Relaxed structures: Cmcm La3TaO7(100) on I4mm BaSrTi2O6(110) [perovskite (100)]

1 cell of La3TaO7(100) on 2 of BaSrTi2O6(110), with [010] along [1-10]; the film is strained by +4.8% and +2.3% in the plane and −2.7% along its normal. The learned potential PET-MAD placed the film on the substrate, for up to three pairs of terminations. DFT then relaxed up to 6 Å on each side of the interface, with the rest of the substrate held and the rest of the film rigid, and the same atoms of each slab alone.

The interface (10 Ba, 24 La, 116 O, 10 Sr, 8 Ta and 20 Ti atoms), relaxed in r2SCAN+rVV10:
188
Lattice="5.5627 5.5914 0 -5.6204 5.5914 0 0 0 53.76" pbc="T T F"
Ba -2.823 2.816 6.99
Ba 2.768 2.816 6.99
O -0.051 2.867 7
O -2.901 5.625 7
O 2.69 5.625 7
O -0.08 8.458 7
Sr 0 0.008 7.275
Sr -0.028 5.6 7.275
O 1.347 1.451 8.925
Ti -0.013 2.805 8.897
O -1.475 4.235 8.922
O 1.336 4.23 8.941
O 4.117 4.235 8.922
Ti -2.827 5.598 8.897
Ti 2.765 5.598 8.897
O -1.474 7.025 8.909
O 1.318 7.042 8.925
O 4.118 7.025 8.909
Ti -0.042 8.396 8.897
O 1.307 9.822 8.941
O -0.078 2.838 10.928
O -2.868 5.651 10.928
O 2.723 5.651 10.928
O -0.107 8.43 10.928
Ba -0.02 0.023 10.955
Sr -2.814 2.807 10.95
Sr 2.778 2.807 10.95
Ba -0.049 5.615 10.955
O -1.458 1.45 12.879
O 1.331 1.457 12.884
Ti -0.013 2.794 12.884
O -4.268 4.246 12.889
O 1.324 4.246 12.889
O -1.479 4.253 12.884
O 4.112 4.253 12.884
Ti -2.823 5.59 12.884
Ti 2.768 5.59 12.884
O -1.487 7.042 12.879
O 1.302 7.048 12.884
Ti -0.042 8.386 12.884
Sr -0.007 0.007 14.856
Ba -2.834 2.819 14.856
Ba 2.758 2.819 14.856
O -0.063 2.852 14.856
O -2.881 5.64 14.856
Sr -0.036 5.598 14.856
O 2.711 5.64 14.856
O -0.092 8.443 14.856
O -1.458 1.45 16.832
O 1.331 1.457 16.827
Ti -0.013 2.794 16.827
O -4.268 4.246 16.822
O 1.324 4.246 16.822
O -1.479 4.253 16.827
O 4.112 4.253 16.827
Ti -2.823 5.59 16.827
Ti 2.768 5.59 16.827
O -1.487 7.042 16.832
O 1.302 7.048 16.827
Ti -0.042 8.386 16.827
Ba -0.024 0.024 18.799
Sr -2.817 2.803 18.799
O -0.071 2.844 18.799
Sr 2.774 2.803 18.799
O -2.874 5.647 18.799
Ba -0.053 5.615 18.799
O 2.718 5.647 18.799
O -0.099 8.436 18.799
O -4.242 4.224 20.724
O 1.362 4.238 20.724
O 1.342 1.447 20.772
O -1.444 1.453 20.803
Ti -0.019 2.772 20.791
O -1.46 4.254 20.776
O 4.117 4.268 20.779
Ti -2.837 5.562 20.788
Ti 2.752 5.557 20.752
O -1.47 7.047 20.801
O 1.298 7.054 20.776
Ti -0.042 8.367 20.755
O 0.032 2.903 22.728
Sr -5.61 5.593 22.659
O -2.929 5.554 22.732
Sr -0.044 5.568 22.661
O 2.621 5.623 22.735
O -0.07 8.539 22.733
Ba -2.823 2.83 22.774
Ba 2.743 2.8 22.773
O -1.26 1.314 24.442
O -1.347 6.851 24.444
O 4.099 4.292 24.693
Ti 2.727 5.592 24.652
O 1.266 7.067 24.697
Ti -0.047 8.426 24.655
Ti -0.128 2.77 24.784
O 1.301 4.351 24.822
Ti -2.801 5.7 24.784
O 1.192 9.866 24.82
O -1.413 4.115 24.852
O -4.143 6.99 24.874
La 5.361 5.512 26.41
La 0.048 5.799 26.405
O -0.173 2.395 26.636
O -2.414 5.741 26.637
O 2.92 6.104 26.597
O -0.557 8.238 26.595
La -2.134 3.447 27.723
La -3.487 7.717 27.689
O 1.356 4.35 27.834
O 1.199 9.791 27.832
O 4.316 4.717 28.527
O 0.84 6.846 28.527
Ta 2.588 5.648 28.587
Ta -0.098 8.568 28.594
O 3.362 7.275 29.334
O -1.731 7.773 29.312
O 1.104 1.54 29.64
O -1.579 4.457 29.689
O 2.175 4.995 30.292
O 0.537 8.986 30.305
La -0.096 5.89 30.835
La 5.249 5.652 30.855
La 2.38 2.751 31.269
La -2.778 3.175 31.318
O 3.866 4.246 32.35
O 1.283 7.256 32.34
O -1.03 1.799 32.41
O 0.666 4.165 32.411
O -4.117 4.993 32.371
O -1.776 6.695 32.433
O 1.534 1.906 33.775
Ta -0.169 2.968 33.775
O -1.898 4.075 33.771
La 2.558 5.725 33.773
Ta -2.997 5.763 33.772
La -0.362 8.38 33.774
O -1.033 1.797 35.134
O 0.664 4.162 35.139
O -1.776 6.691 35.115
O 3.864 4.249 35.198
O -4.121 4.987 35.167
O 1.285 7.257 35.21
La -2.779 3.174 36.231
La 2.381 2.751 36.278
La 5.161 5.547 36.703
La 0.003 5.97 36.752
O 1.084 1.45 37.784
O -1.498 4.46 37.773
O 1.752 4.594 37.844
O 3.447 6.96 37.845
O -1.335 7.788 37.805
O 1.006 9.49 37.867
La -0.223 2.93 39.207
O 4.315 4.701 39.209
La -3.143 5.584 39.208
Ta 2.612 5.764 39.209
O 0.883 6.871 39.205
Ta -0.216 8.559 39.206
O 1.005 9.487 40.549
O 1.082 1.453 40.632
O -1.497 4.461 40.644
O 1.748 4.593 40.568
O 3.446 6.958 40.573
O -1.34 7.783 40.602
La 5.163 5.547 41.712
La 0.003 5.97 41.665
La 2.435 2.805 42.101
La -2.837 3.116 42.178
O -0.94 1.873 43.186
O -4.128 4.976 43.232
O -1.751 6.696 43.235
O 1.245 7.236 43.228
O 0.755 4.248 43.264
O 3.884 4.268 43.271
O 1.559 1.913 44.514
Ta -0.151 3.008 44.528
O -1.862 4.096 44.537
Ta -2.96 5.8 44.525
La 2.379 5.577 44.806
La -0.394 8.36 44.784
O 0.832 4.129 45.909
O -1.817 6.807 45.878
O -0.867 2.08 46.075
O -3.845 5.117 46.116
O 1.543 7.53 46.071
O 3.602 3.977 46.15
La 2.19 2.532 46.822
La -2.615 3.336 46.793

The strained slab of Cmcm La3TaO7(100) alone (24 La, 56 O and 8 Ta atoms), relaxed in r2SCAN+rVV10:
88
Lattice="5.5627 5.5914 0 -5.6204 5.5914 0 0 0 33.6" pbc="T T F"
La 5.078 5.123 6.499
La 0.409 6.061 6.503
O 0.703 1.241 7.024
O -1.293 4.863 7.034
O 3.12 6.315 6.966
O -0.772 8.025 6.964
O 1.399 4.425 7.782
O 1.105 9.738 7.789
La -0.421 2.934 8.379
La -2.995 5.972 8.379
O 4.294 4.605 8.772
Ta 2.631 5.656 8.796
O 0.938 6.853 8.773
Ta -0.119 8.513 8.803
O 3.555 7.082 9.774
O -1.554 7.567 9.756
O 1.06 1.538 9.949
O -1.582 4.486 9.973
O 1.997 4.817 10.388
O 0.698 9.138 10.41
La -0.065 5.929 11.121
La 5.202 5.608 11.151
La 2.378 2.749 11.543
La -2.78 3.173 11.592
O 3.864 4.244 12.624
O -4.118 4.991 12.645
O 1.281 7.255 12.613
O -1.031 1.797 12.684
O 0.664 4.163 12.684
O -1.777 6.693 12.707
O 1.532 1.904 14.049
Ta -0.171 2.967 14.049
O -1.9 4.074 14.045
La 2.557 5.724 14.047
Ta -2.998 5.762 14.046
La -0.364 8.378 14.048
O -1.035 1.796 15.408
O 0.663 4.16 15.413
O -4.122 4.986 15.441
O -1.778 6.69 15.389
O 3.862 4.248 15.472
O 1.283 7.256 15.484
La -2.78 3.173 16.505
La 2.38 2.75 16.552
La 5.159 5.545 16.977
La 0.002 5.969 17.026
O -1.5 4.459 18.047
O 1.083 1.449 18.058
O 1.75 4.593 18.118
O 3.445 6.959 18.119
O -1.337 7.787 18.079
O 1.004 9.489 18.141
La -0.225 2.928 19.481
O 4.314 4.7 19.483
La -3.145 5.583 19.482
Ta 2.61 5.762 19.483
O 0.882 6.869 19.479
Ta -0.217 8.557 19.48
O 1.746 4.591 20.842
O 3.444 6.956 20.847
O 1.004 9.486 20.823
O 1.081 1.452 20.906
O -1.498 4.46 20.918
O -1.341 7.782 20.875
La 0.001 5.969 21.939
La 5.161 5.546 21.986
La 2.434 2.804 22.375
La -2.839 3.115 22.452
O -0.942 1.871 23.46
O 0.753 4.247 23.538
O 3.883 4.267 23.545
O -4.129 4.975 23.506
O -1.752 6.695 23.509
O 1.243 7.235 23.502
O 1.558 1.912 24.788
Ta -0.153 3.007 24.802
O -1.864 4.094 24.811
Ta -2.962 5.798 24.799
La 2.378 5.576 25.08
La -0.395 8.359 25.058
O 0.831 4.127 26.183
O -1.818 6.806 26.152
O -0.868 2.078 26.349
O 1.541 7.529 26.345
O 3.601 3.976 26.424
O -3.846 5.116 26.39
La 2.189 2.53 27.096
La -2.616 3.335 27.067

The interface (10 Ba, 24 La, 116 O, 10 Sr, 8 Ta and 20 Ti atoms), relaxed in r2SCAN+rVV10:
188
Lattice="5.5627 5.5914 0 -5.6204 5.5914 0 0 0 53.76" pbc="T T F"
O 1.283 1.476 6.538
O -1.562 4.243 6.544
O 1.266 4.208 6.526
O 4.03 4.243 6.544
O -1.569 7.025 6.532
O 4.023 7.025 6.532
O 1.254 7.067 6.538
O 1.237 9.8 6.526
Ti 0.057 2.826 6.642
Ti -2.761 5.622 6.645
Ti 2.831 5.622 6.645
Ti 0.028 8.417 6.642
Ba -0.007 0.033 8.445
Sr -2.791 2.828 8.366
Sr 2.8 2.828 8.366
Ba -0.036 5.625 8.445
O -0.091 2.837 8.501
O -2.889 5.633 8.503
O 2.703 5.633 8.503
O -0.119 8.428 8.501
O 1.296 1.448 10.486
Ti 0.034 2.813 10.495
O 1.292 4.233 10.484
O -1.503 4.256 10.475
O 4.089 4.256 10.475
Ti -2.775 5.61 10.496
Ti 2.817 5.61 10.496
O -1.517 7.027 10.469
O 1.267 7.039 10.486
O 4.075 7.027 10.469
Ti 0.005 8.404 10.495
O 1.263 9.825 10.484
Sr -0.007 0.007 12.441
Ba -2.834 2.819 12.441
Ba 2.758 2.819 12.441
O -0.063 2.852 12.441
O -2.881 5.64 12.441
Sr -0.036 5.598 12.441
O 2.711 5.64 12.441
O -0.092 8.443 12.441
O -1.458 1.45 14.417
O 1.331 1.457 14.412
Ti -0.013 2.794 14.412
O -4.268 4.246 14.407
O 1.324 4.246 14.407
O -1.479 4.253 14.412
O 4.112 4.253 14.412
Ti -2.823 5.59 14.412
Ti 2.768 5.59 14.412
O -1.487 7.042 14.417
O 1.302 7.048 14.412
Ti -0.042 8.386 14.412
Ba -0.024 0.024 16.384
Sr -2.817 2.803 16.384
O -0.071 2.844 16.384
Sr 2.774 2.803 16.384
O -2.874 5.647 16.384
Ba -0.053 5.615 16.384
O 2.718 5.647 16.384
O -0.099 8.436 16.384
O -1.458 1.45 18.351
O 1.331 1.457 18.356
Ti -0.013 2.794 18.356
O -4.268 4.246 18.361
O 1.324 4.246 18.361
O -1.479 4.253 18.356
O 4.112 4.253 18.356
Ti -2.823 5.59 18.356
Ti 2.768 5.59 18.356
O -1.487 7.042 18.351
O 1.302 7.048 18.356
Ti -0.042 8.386 18.356
Ba -2.838 2.824 20.315
O -0.075 2.84 20.301
Ba 2.769 2.818 20.286
Sr -5.614 5.593 20.309
O -2.913 5.608 20.326
Sr -0.033 5.609 20.299
O 2.707 5.659 20.335
O -0.064 8.453 20.311
O -1.46 6.985 22.22
O 1.345 1.428 22.291
Ti -0.009 2.777 22.34
O -1.492 4.232 22.328
O 1.331 4.253 22.27
O 4.122 4.265 22.265
Ti -2.806 5.613 22.295
Ti 2.804 5.612 22.285
O -4.259 4.238 22.429
O 4.107 7.016 22.35
O 1.347 7.052 22.4
Ti -0.014 8.427 22.394
Sr 2.726 2.88 23.93
Sr -2.639 2.758 24.216
O -0.042 2.853 24.181
Ba -0.027 5.615 24.155
O -0.311 8.395 24.213
O 2.733 5.522 24.319
O -2.794 5.766 24.27
Ba -5.554 5.561 24.476
La -2.382 6.346 26.553
La 2.349 5.4 26.703
O 2.176 2.803 27.041
O -4.188 5.153 27.043
O 3.594 7.196 27.037
O 0.348 6.558 27.187
O -1.327 4.628 27.622
O 3.944 4.442 28.119
La -0.092 0.577 28.55
La -2.921 3.278 28.613
Ta -0.202 5.808 28.912
O -1.902 7.028 28.924
Ta 2.717 3.121 28.966
O 1.429 4.754 29.04
O 1.251 2.153 29.882
O -4.368 4.676 30.091
O 0.592 7.098 30.107
O 3.821 7.305 30.087
O -1.188 4.701 30.2
O 3.472 3.651 30.631
La 2.426 5.794 31.285
La -2.855 6.152 31.255
La -0.412 2.946 31.682
La -0.007 8.961 31.731
O 1.053 1.299 32.846
O -2.126 4.36 32.824
O 1.074 4.441 32.763
O 4.274 5.188 32.784
O -1.509 7.451 32.753
O 1.741 7.586 32.823
Ta -0.169 0.367 34.185
O -1.258 2.101 34.188
La 2.466 2.984 34.187
Ta -2.961 3.163 34.188
La -0.234 5.921 34.186
O 0.873 9.862 34.184
O 1.052 1.295 35.528
O 1.738 7.584 35.547
O -2.127 4.357 35.552
O 1.072 4.444 35.611
O 4.27 5.183 35.581
O -1.507 7.452 35.623
La -0.008 8.961 36.644
La -0.411 2.947 36.691
La 2.369 5.742 37.116
La -2.789 6.166 37.165
O 1.493 2.392 38.218
O -4.29 4.655 38.187
O 3.855 7.237 38.197
O 3.834 4.094 38.28
O -1.04 4.79 38.257
O 0.655 7.156 38.258
La -3.015 3.125 39.62
Ta 2.613 3.162 39.619
O 1.523 4.897 39.622
La 5.248 5.779 39.621
Ta -0.18 5.959 39.622
O -1.909 7.066 39.618
O 1.489 2.387 41.015
O 3.834 4.091 40.962
O -1.044 4.788 40.981
O 0.654 7.153 40.986
O 3.853 7.24 41.045
O -4.288 4.657 41.057
La 2.371 5.742 42.125
La -2.789 6.165 42.078
La -0.357 3 42.514
La -0.066 8.903 42.591
O 1.078 1.3 43.648
O 4.264 5.171 43.645
O -1.547 7.431 43.641
O 1.831 7.66 43.599
O -2.037 4.444 43.677
O 1.092 4.463 43.684
Ta -0.132 0.404 44.938
O -1.232 2.109 44.927
Ta -2.943 3.204 44.941
O 0.908 9.882 44.95
La 2.435 2.964 45.197
La -0.413 5.772 45.219
O 1.012 1.411 46.291
O -1.96 4.324 46.322
O 4.546 5.312 46.529
O -1.249 7.725 46.484
O 1.904 7.866 46.488
O 0.81 4.172 46.563
La -0.602 2.727 47.235
La 0.156 9.123 47.206
